Relaxed structures from a DFT study of gaseous TeOF; name: fluorooxotellurium

They can include metastable forms and fragments. An ion may have rearranged or come apart. Learned potentials proposed many of the starting structures.

The neutral form of TeOF (1 F, 1 O and 1 Te atoms, doublet), relaxed in ωB97X-D3(BJ):
3
pbc="F F F"
Te -0.416 0.245 -0.6
O -0.68 0.661 1.11
F 1.096 -0.906 -0.51

The cation of TeOF (1 F, 1 O and 1 Te atoms, charge +1, singlet), relaxed in ωB97X-D3(BJ):
3
pbc="F F F"
Te -0.201 -0.429 -0.571
O -1.236 0.592 0.366
F 1.437 -0.163 0.205

The anion of TeOF (1 F, 1 O and 1 Te atoms, charge -1, singlet), relaxed in ωB97X-D3(BJ):
3
pbc="F F F"
Te -0.432 0.33 -0.591
O -0.689 0.596 1.209
F 1.121 -0.927 -0.618
